Relaxed structures from a DFT study of H2 adsorbed on Ir(111) precovered with 2.9 PF3 per nm²

They can include metastable forms and reference structures, such as a clean host or a free molecule. Learned potentials proposed many of the starting structures, and made any amorphous part.

A slab (F9H2Ir96P3), relaxed in rev-vdW-DF2 with the first 64 atoms held:
110
Lattice="10.9144 0 0 -5.4572 9.4522 0 0 0 27.5" pbc="T T F"
Ir 1.364 0.788 6
Ir 4.093 0.788 6
Ir 6.822 0.788 6
Ir 9.55 0.788 6
Ir 0 3.151 6
Ir 2.729 3.151 6
Ir 5.457 3.151 6
Ir 8.186 3.151 6
Ir -1.364 5.514 6
Ir 1.364 5.514 6
Ir 4.093 5.514 6
Ir 6.822 5.514 6
Ir -2.729 7.877 6
Ir 0 7.877 6
Ir 2.729 7.877 6
Ir 5.457 7.877 6
Ir 0 0 8.228
Ir 2.729 0 8.228
Ir 5.457 0 8.228
Ir 8.186 0 8.228
Ir -1.364 2.363 8.228
Ir 1.364 2.363 8.228
Ir 4.093 2.363 8.228
Ir 6.822 2.363 8.228
Ir -2.729 4.726 8.228
Ir 0 4.726 8.228
Ir 2.729 4.726 8.228
Ir 5.457 4.726 8.228
Ir -4.093 7.089 8.228
Ir -1.364 7.089 8.228
Ir 1.364 7.089 8.228
Ir 4.093 7.089 8.228
Ir 0 1.575 10.456
Ir 2.729 1.575 10.456
Ir 5.457 1.575 10.456
Ir 8.186 1.575 10.456
Ir -1.364 3.938 10.456
Ir 1.364 3.938 10.456
Ir 4.093 3.938 10.456
Ir 6.822 3.938 10.456
Ir -2.729 6.301 10.456
Ir 0 6.301 10.456
Ir 2.729 6.301 10.456
Ir 5.457 6.301 10.456
Ir -4.093 8.665 10.456
Ir -1.364 8.665 10.456
Ir 1.364 8.665 10.456
Ir 4.093 8.665 10.456
Ir 1.364 0.788 12.684
Ir 4.093 0.788 12.684
Ir 6.822 0.788 12.684
Ir 9.55 0.788 12.684
Ir 0 3.151 12.684
Ir 2.729 3.151 12.684
Ir 5.457 3.151 12.684
Ir 8.186 3.151 12.684
Ir -1.364 5.514 12.684
Ir 1.364 5.514 12.684
Ir 4.093 5.514 12.684
Ir 6.822 5.514 12.684
Ir -2.729 7.877 12.684
Ir 0 7.877 12.684
Ir 2.729 7.877 12.684
Ir 5.457 7.877 12.684
Ir 2.727 0.012 14.911
Ir 5.459 0.002 14.893
Ir 1.37 2.349 14.912
Ir -1.352 2.369 14.915
Ir 4.082 2.35 14.907
Ir 6.83 2.358 14.899
Ir -2.712 4.718 14.906
Ir -0.006 4.71 14.911
Ir 2.73 4.72 14.897
Ir 5.46 4.723 14.902
Ir -4.09 7.094 14.896
Ir -1.362 7.084 14.892
Ir 1.373 7.084 14.891
Ir 4.098 7.105 14.907
Ir 2.747 9.45 14.908
Ir 5.452 9.45 14.915
Ir 0.009 1.566 17.069
Ir 5.489 1.565 17.07
Ir 8.174 1.576 17.066
Ir 6.809 3.93 17.068
Ir 1.393 3.95 17.072
Ir 4.111 3.952 17.066
Ir -2.726 6.318 17.07
Ir 0.018 6.314 17.065
Ir 2.725 6.282 17.065
Ir 5.482 6.276 17.074
Ir -4.071 8.639 17.066
Ir -1.337 8.639 17.068
Ir 1.352 8.654 17.074
Ir 2.748 1.57 17.296
Ir -1.357 3.939 17.293
Ir 4.1 8.65 17.292
P 4.066 8.6 19.45
P 2.809 1.562 19.453
P -1.382 3.996 19.451
F 2.818 0.192 20.218
F 4.023 2.234 20.189
F -2.568 4.714 20.189
F -0.197 4.685 20.215
F 4.021 7.213 20.186
F 2.888 9.296 20.218
F 1.653 2.261 20.257
F -1.412 2.644 20.252
H 0.039 7.881 20.309
F 5.261 9.233 20.25
H 0.046 7.881 21.062

A slab (F9H2Ir96P3), relaxed in rev-vdW-DF2 with the first 64 atoms held:
110
Lattice="10.9144 0 0 -5.4572 9.4522 0 0 0 27.5" pbc="T T F"
Ir 1.364 0.788 6
Ir 4.093 0.788 6
Ir 6.822 0.788 6
Ir 9.55 0.788 6
Ir 0 3.151 6
Ir 2.729 3.151 6
Ir 5.457 3.151 6
Ir 8.186 3.151 6
Ir -1.364 5.514 6
Ir 1.364 5.514 6
Ir 4.093 5.514 6
Ir 6.822 5.514 6
Ir -2.729 7.877 6
Ir 0 7.877 6
Ir 2.729 7.877 6
Ir 5.457 7.877 6
Ir 0 0 8.228
Ir 2.729 0 8.228
Ir 5.457 0 8.228
Ir 8.186 0 8.228
Ir -1.364 2.363 8.228
Ir 1.364 2.363 8.228
Ir 4.093 2.363 8.228
Ir 6.822 2.363 8.228
Ir -2.729 4.726 8.228
Ir 0 4.726 8.228
Ir 2.729 4.726 8.228
Ir 5.457 4.726 8.228
Ir -4.093 7.089 8.228
Ir -1.364 7.089 8.228
Ir 1.364 7.089 8.228
Ir 4.093 7.089 8.228
Ir 0 1.575 10.456
Ir 2.729 1.575 10.456
Ir 5.457 1.575 10.456
Ir 8.186 1.575 10.456
Ir -1.364 3.938 10.456
Ir 1.364 3.938 10.456
Ir 4.093 3.938 10.456
Ir 6.822 3.938 10.456
Ir -2.729 6.301 10.456
Ir 0 6.301 10.456
Ir 2.729 6.301 10.456
Ir 5.457 6.301 10.456
Ir -4.093 8.665 10.456
Ir -1.364 8.665 10.456
Ir 1.364 8.665 10.456
Ir 4.093 8.665 10.456
Ir 1.364 0.788 12.684
Ir 4.093 0.788 12.684
Ir 6.822 0.788 12.684
Ir 9.55 0.788 12.684
Ir 0 3.151 12.684
Ir 2.729 3.151 12.684
Ir 5.457 3.151 12.684
Ir 8.186 3.151 12.684
Ir -1.364 5.514 12.684
Ir 1.364 5.514 12.684
Ir 4.093 5.514 12.684
Ir 6.822 5.514 12.684
Ir -2.729 7.877 12.684
Ir 0 7.877 12.684
Ir 2.729 7.877 12.684
Ir 5.457 7.877 12.684
Ir 0.014 0.004 14.896
Ir 8.181 0.003 14.899
Ir -1.36 2.369 14.887
Ir 1.373 2.374 14.914
Ir 4.099 2.36 14.886
Ir 6.824 2.372 14.914
Ir 0.009 4.721 14.916
Ir 2.723 4.714 14.914
Ir 5.468 4.714 14.912
Ir 8.184 4.72 14.916
Ir -4.079 7.082 14.888
Ir -1.36 7.094 14.916
Ir 1.362 7.082 14.887
Ir 4.096 7.076 14.896
Ir -2.714 9.449 14.913
Ir -0.007 9.446 14.912
Ir 8.213 1.547 17.074
Ir -0.006 1.554 17.069
Ir 2.746 1.571 17.069
Ir 5.459 1.571 17.071
Ir -1.347 3.921 17.068
Ir 4.111 3.925 17.069
Ir -2.732 6.301 17.068
Ir 0.02 6.299 17.069
Ir 2.743 6.317 17.073
Ir 5.459 6.317 17.067
Ir -4.104 8.655 17.073
Ir 1.404 8.656 17.068
Ir 4.109 8.656 17.075
Ir 1.38 3.931 17.304
Ir 6.837 3.929 17.304
Ir -1.351 8.656 17.304
P 1.377 3.925 19.459
P 6.838 3.93 19.459
P -1.347 8.651 19.458
F 3.406 0.373 20.23
F 0.7 2.731 20.222
F 6.182 2.726 20.226
F 2.748 3.93 20.227
F 8.211 3.961 20.225
F 0.683 5.105 20.231
F 6.128 5.099 20.229
F -2.012 7.45 20.224
F 0.024 8.672 20.224
H 3.32 7.254 20.277
H 3.22 7.083 21.004

A slab (F9H2Ir96P3), relaxed in rev-vdW-DF2 with the first 64 atoms held:
110
Lattice="10.9144 0 0 -5.4572 9.4522 0 0 0 27.5" pbc="T T F"
Ir 1.364 0.788 6
Ir 4.093 0.788 6
Ir 6.822 0.788 6
Ir 9.55 0.788 6
Ir 0 3.151 6
Ir 2.729 3.151 6
Ir 5.457 3.151 6
Ir 8.186 3.151 6
Ir -1.364 5.514 6
Ir 1.364 5.514 6
Ir 4.093 5.514 6
Ir 6.822 5.514 6
Ir -2.729 7.877 6
Ir 0 7.877 6
Ir 2.729 7.877 6
Ir 5.457 7.877 6
Ir 0 0 8.228
Ir 2.729 0 8.228
Ir 5.457 0 8.228
Ir 8.186 0 8.228
Ir -1.364 2.363 8.228
Ir 1.364 2.363 8.228
Ir 4.093 2.363 8.228
Ir 6.822 2.363 8.228
Ir -2.729 4.726 8.228
Ir 0 4.726 8.228
Ir 2.729 4.726 8.228
Ir 5.457 4.726 8.228
Ir -4.093 7.089 8.228
Ir -1.364 7.089 8.228
Ir 1.364 7.089 8.228
Ir 4.093 7.089 8.228
Ir 0 1.575 10.456
Ir 2.729 1.575 10.456
Ir 5.457 1.575 10.456
Ir 8.186 1.575 10.456
Ir -1.364 3.938 10.456
Ir 1.364 3.938 10.456
Ir 4.093 3.938 10.456
Ir 6.822 3.938 10.456
Ir -2.729 6.301 10.456
Ir 0 6.301 10.456
Ir 2.729 6.301 10.456
Ir 5.457 6.301 10.456
Ir -4.093 8.665 10.456
Ir -1.364 8.665 10.456
Ir 1.364 8.665 10.456
Ir 4.093 8.665 10.456
Ir 1.364 0.788 12.684
Ir 4.093 0.788 12.684
Ir 6.822 0.788 12.684
Ir 9.55 0.788 12.684
Ir 0 3.151 12.684
Ir 2.729 3.151 12.684
Ir 5.457 3.151 12.684
Ir 8.186 3.151 12.684
Ir -1.364 5.514 12.684
Ir 1.364 5.514 12.684
Ir 4.093 5.514 12.684
Ir 6.822 5.514 12.684
Ir -2.729 7.877 12.684
Ir 0 7.877 12.684
Ir 2.729 7.877 12.684
Ir 5.457 7.877 12.684
Ir 2.73 0.009 14.911
Ir 5.454 0.002 14.887
Ir 8.196 0 14.895
Ir -1.355 2.376 14.911
Ir 1.373 2.358 14.908
Ir 4.085 2.358 14.91
Ir 6.824 2.37 14.898
Ir -2.718 4.72 14.909
Ir -0.006 4.711 14.911
Ir 2.735 4.718 14.893
Ir 5.464 4.734 14.915
Ir -1.369 7.084 14.898
Ir 1.37 7.081 14.895
Ir 4.109 7.079 14.908
Ir 6.818 7.079 14.915
Ir -5.446 9.45 14.893
Ir 0.005 1.545 17.069
Ir 5.491 1.561 17.068
Ir 8.186 1.553 17.069
Ir 4.095 3.934 17.066
Ir 6.821 3.909 17.069
Ir 1.388 3.951 17.07
Ir -2.699 6.314 17.071
Ir 0.022 6.315 17.065
Ir 2.717 6.297 17.071
Ir -1.335 8.643 17.072
Ir -4.088 8.66 17.066
Ir 1.372 8.662 17.078
Ir 4.09 8.678 17.067
Ir 2.742 1.567 17.309
Ir -1.356 3.933 17.299
Ir 5.463 6.298 17.297
P 2.769 1.562 19.463
P -1.356 3.914 19.455
P 5.453 6.312 19.453
F 1.835 0.565 20.239
F 4.109 1.243 20.215
F -0.688 2.709 20.213
F 2.388 2.875 20.238
F 8.187 3.919 20.225
F 5.077 4.998 20.228
F -0.657 5.083 20.236
F 6.779 6.655 20.224
F 4.496 7.299 20.213
H 1.032 8.131 20.263
H 1.249 8.193 20.981

A slab (F9H2Ir96P3), relaxed in rev-vdW-DF2 with the first 64 atoms held:
110
Lattice="10.9144 0 0 -5.4572 9.4522 0 0 0 27.5" pbc="T T F"
Ir 1.364 0.788 6
Ir 4.093 0.788 6
Ir 6.822 0.788 6
Ir 9.55 0.788 6
Ir 0 3.151 6
Ir 2.729 3.151 6
Ir 5.457 3.151 6
Ir 8.186 3.151 6
Ir -1.364 5.514 6
Ir 1.364 5.514 6
Ir 4.093 5.514 6
Ir 6.822 5.514 6
Ir -2.729 7.877 6
Ir 0 7.877 6
Ir 2.729 7.877 6
Ir 5.457 7.877 6
Ir 0 0 8.228
Ir 2.729 0 8.228
Ir 5.457 0 8.228
Ir 8.186 0 8.228
Ir -1.364 2.363 8.228
Ir 1.364 2.363 8.228
Ir 4.093 2.363 8.228
Ir 6.822 2.363 8.228
Ir -2.729 4.726 8.228
Ir 0 4.726 8.228
Ir 2.729 4.726 8.228
Ir 5.457 4.726 8.228
Ir -4.093 7.089 8.228
Ir -1.364 7.089 8.228
Ir 1.364 7.089 8.228
Ir 4.093 7.089 8.228
Ir 0 1.575 10.456
Ir 2.729 1.575 10.456
Ir 5.457 1.575 10.456
Ir 8.186 1.575 10.456
Ir -1.364 3.938 10.456
Ir 1.364 3.938 10.456
Ir 4.093 3.938 10.456
Ir 6.822 3.938 10.456
Ir -2.729 6.301 10.456
Ir 0 6.301 10.456
Ir 2.729 6.301 10.456
Ir 5.457 6.301 10.456
Ir -4.093 8.665 10.456
Ir -1.364 8.665 10.456
Ir 1.364 8.665 10.456
Ir 4.093 8.665 10.456
Ir 1.364 0.788 12.684
Ir 4.093 0.788 12.684
Ir 6.822 0.788 12.684
Ir 9.55 0.788 12.684
Ir 0 3.151 12.684
Ir 2.729 3.151 12.684
Ir 5.457 3.151 12.684
Ir 8.186 3.151 12.684
Ir -1.364 5.514 12.684
Ir 1.364 5.514 12.684
Ir 4.093 5.514 12.684
Ir 6.822 5.514 12.684
Ir -2.729 7.877 12.684
Ir 0 7.877 12.684
Ir 2.729 7.877 12.684
Ir 5.457 7.877 12.684
Ir 2.723 0.003 14.899
Ir 5.471 0.004 14.896
Ir -1.358 2.359 14.886
Ir 1.366 2.372 14.912
Ir 4.098 2.369 14.887
Ir 6.829 2.374 14.915
Ir 0.011 4.715 14.913
Ir 2.727 4.72 14.916
Ir 5.466 4.721 14.916
Ir 8.18 4.713 14.913
Ir -1.361 7.076 14.896
Ir 1.378 7.081 14.888
Ir 4.097 7.094 14.916
Ir 6.819 7.082 14.887
Ir 2.744 9.449 14.912
Ir 5.451 9.446 14.913
Ir 2.756 1.545 17.068
Ir 0.005 1.575 17.071
Ir 5.451 1.555 17.074
Ir 8.207 1.566 17.069
Ir -1.352 3.925 17.069
Ir 4.105 3.921 17.068
Ir -2.713 6.318 17.069
Ir 0.003 6.316 17.073
Ir 2.727 6.305 17.068
Ir 5.481 6.295 17.068
Ir -4.055 8.656 17.073
Ir -1.348 8.655 17.075
Ir 1.352 8.655 17.068
Ir 1.377 3.931 17.303
Ir 6.836 3.928 17.303
Ir 4.108 8.656 17.304
P 1.381 3.928 19.458
P 6.836 3.932 19.458
P 4.105 8.653 19.459
F 10.249 0.386 20.228
F 2.021 2.716 20.224
F 7.513 2.739 20.226
F 5.465 3.94 20.227
F 0.012 3.98 20.228
F 2.112 5.088 20.226
F 7.529 5.113 20.225
F 4.786 7.462 20.226
F 2.734 8.655 20.226
H -2.944 8.693 20.281
H -3.144 8.691 21.007

A slab (F9H2Ir96P3), relaxed in rev-vdW-DF2 with the first 64 atoms held:
110
Lattice="10.9144 0 0 -5.4572 9.4522 0 0 0 27.5" pbc="T T F"
Ir 1.364 0.788 6
Ir 4.093 0.788 6
Ir 6.822 0.788 6
Ir 9.55 0.788 6
Ir 0 3.151 6
Ir 2.729 3.151 6
Ir 5.457 3.151 6
Ir 8.186 3.151 6
Ir -1.364 5.514 6
Ir 1.364 5.514 6
Ir 4.093 5.514 6
Ir 6.822 5.514 6
Ir -2.729 7.877 6
Ir 0 7.877 6
Ir 2.729 7.877 6
Ir 5.457 7.877 6
Ir 0 0 8.228
Ir 2.729 0 8.228
Ir 5.457 0 8.228
Ir 8.186 0 8.228
Ir -1.364 2.363 8.228
Ir 1.364 2.363 8.228
Ir 4.093 2.363 8.228
Ir 6.822 2.363 8.228
Ir -2.729 4.726 8.228
Ir 0 4.726 8.228
Ir 2.729 4.726 8.228
Ir 5.457 4.726 8.228
Ir -4.093 7.089 8.228
Ir -1.364 7.089 8.228
Ir 1.364 7.089 8.228
Ir 4.093 7.089 8.228
Ir 0 1.575 10.456
Ir 2.729 1.575 10.456
Ir 5.457 1.575 10.456
Ir 8.186 1.575 10.456
Ir -1.364 3.938 10.456
Ir 1.364 3.938 10.456
Ir 4.093 3.938 10.456
Ir 6.822 3.938 10.456
Ir -2.729 6.301 10.456
Ir 0 6.301 10.456
Ir 2.729 6.301 10.456
Ir 5.457 6.301 10.456
Ir -4.093 8.665 10.456
Ir -1.364 8.665 10.456
Ir 1.364 8.665 10.456
Ir 4.093 8.665 10.456
Ir 1.364 0.788 12.684
Ir 4.093 0.788 12.684
Ir 6.822 0.788 12.684
Ir 9.55 0.788 12.684
Ir 0 3.151 12.684
Ir 2.729 3.151 12.684
Ir 5.457 3.151 12.684
Ir 8.186 3.151 12.684
Ir -1.364 5.514 12.684
Ir 1.364 5.514 12.684
Ir 4.093 5.514 12.684
Ir 6.822 5.514 12.684
Ir -2.729 7.877 12.684
Ir 0 7.877 12.684
Ir 2.729 7.877 12.684
Ir 5.457 7.877 12.684
Ir 0.008 0.01 14.913
Ir 2.731 0 14.891
Ir 8.198 0.002 14.887
Ir -1.349 2.359 14.909
Ir 1.362 2.354 14.911
Ir 4.092 2.375 14.911
Ir 6.829 2.372 14.895
Ir -2.727 4.735 14.916
Ir 0.004 4.72 14.892
Ir 2.74 4.71 14.909
Ir 5.453 4.717 14.911
Ir -4.082 7.078 14.914
Ir -1.375 7.076 14.91
Ir 1.364 7.082 14.898
Ir 4.108 7.085 14.897
Ir -0.002 9.45 14.895
Ir 2.751 1.549 17.065
Ir 5.485 1.547 17.074
Ir 8.175 1.562 17.069
Ir -1.343 3.93 17.066
Ir 1.36 3.95 17.07
Ir 6.844 3.913 17.067
Ir 0.034 6.298 17.074
Ir 2.731 6.317 17.07
Ir 5.448 6.313 17.067
Ir 4.085 8.649 17.069
Ir -4.073 8.657 17.07
Ir -1.343 8.676 17.067
Ir 1.377 8.659 17.07
Ir 0.013 1.565 17.305
Ir 4.106 3.932 17.296
Ir -2.712 6.296 17.295
P -0.011 1.556 19.46
P 4.118 3.908 19.452
P -2.704 6.31 19.452
F 0.946 0.578 20.233
F 9.572 1.207 20.215
F 3.413 2.725 20.212
F 0.344 2.876 20.236
F 5.493 3.864 20.213
F -2.295 5.005 20.227
F 3.466 5.098 20.241
F 6.876 6.619 20.224
F -1.772 7.321 20.21
H 1.757 7.944 20.261
H 1.752 8.011 21.011

A slab (F9Ir96P3), relaxed in rev-vdW-DF2 with the first 64 atoms held:
108
Lattice="10.9144 0 0 -5.4572 9.4522 0 0 0 27.5" pbc="T T F"
Ir 1.364 0.788 6
Ir 4.093 0.788 6
Ir 6.822 0.788 6
Ir 9.55 0.788 6
Ir 0 3.151 6
Ir 2.729 3.151 6
Ir 5.457 3.151 6
Ir 8.186 3.151 6
Ir -1.364 5.514 6
Ir 1.364 5.514 6
Ir 4.093 5.514 6
Ir 6.822 5.514 6
Ir -2.729 7.877 6
Ir 0 7.877 6
Ir 2.729 7.877 6
Ir 5.457 7.877 6
Ir 0 0 8.228
Ir 2.729 0 8.228
Ir 5.457 0 8.228
Ir 8.186 0 8.228
Ir -1.364 2.363 8.228
Ir 1.364 2.363 8.228
Ir 4.093 2.363 8.228
Ir 6.822 2.363 8.228
Ir -2.729 4.726 8.228
Ir 0 4.726 8.228
Ir 2.729 4.726 8.228
Ir 5.457 4.726 8.228
Ir -4.093 7.089 8.228
Ir -1.364 7.089 8.228
Ir 1.364 7.089 8.228
Ir 4.093 7.089 8.228
Ir 0 1.575 10.456
Ir 2.729 1.575 10.456
Ir 5.457 1.575 10.456
Ir 8.186 1.575 10.456
Ir -1.364 3.938 10.456
Ir 1.364 3.938 10.456
Ir 4.093 3.938 10.456
Ir 6.822 3.938 10.456
Ir -2.729 6.301 10.456
Ir 0 6.301 10.456
Ir 2.729 6.301 10.456
Ir 5.457 6.301 10.456
Ir -4.093 8.665 10.456
Ir -1.364 8.665 10.456
Ir 1.364 8.665 10.456
Ir 4.093 8.665 10.456
Ir 1.364 0.788 12.684
Ir 4.093 0.788 12.684
Ir 6.822 0.788 12.684
Ir 9.55 0.788 12.684
Ir 0 3.151 12.684
Ir 2.729 3.151 12.684
Ir 5.457 3.151 12.684
Ir 8.186 3.151 12.684
Ir -1.364 5.514 12.684
Ir 1.364 5.514 12.684
Ir 4.093 5.514 12.684
Ir 6.822 5.514 12.684
Ir -2.729 7.877 12.684
Ir 0 7.877 12.684
Ir 2.729 7.877 12.684
Ir 5.457 7.877 12.684
Ir 0.014 0.004 14.896
Ir 8.181 0.003 14.899
Ir -1.36 2.369 14.887
Ir 1.373 2.374 14.914
Ir 4.099 2.36 14.886
Ir 6.824 2.372 14.914
Ir 0.009 4.721 14.916
Ir 2.723 4.714 14.914
Ir 5.468 4.714 14.912
Ir 8.184 4.72 14.916
Ir -4.079 7.082 14.888
Ir -1.36 7.094 14.916
Ir 1.362 7.082 14.887
Ir 4.096 7.076 14.896
Ir -2.714 9.449 14.913
Ir -0.007 9.446 14.912
Ir 8.213 1.547 17.074
Ir -0.006 1.554 17.069
Ir 2.746 1.571 17.069
Ir 5.459 1.571 17.071
Ir -1.347 3.921 17.068
Ir 4.111 3.925 17.069
Ir -2.732 6.301 17.068
Ir 0.02 6.299 17.069
Ir 2.743 6.317 17.073
Ir 5.459 6.317 17.067
Ir -4.104 8.655 17.073
Ir 1.404 8.656 17.068
Ir 4.109 8.656 17.075
Ir 1.38 3.931 17.304
Ir 6.837 3.929 17.304
Ir -1.351 8.656 17.304
P 1.377 3.925 19.459
P 6.838 3.93 19.459
P -1.347 8.651 19.458
F 3.406 0.373 20.23
F 0.7 2.731 20.222
F 6.182 2.726 20.226
F 2.748 3.93 20.227
F 8.211 3.961 20.225
F 0.683 5.105 20.231
F 6.128 5.099 20.229
F -2.012 7.45 20.224
F 0.024 8.672 20.224
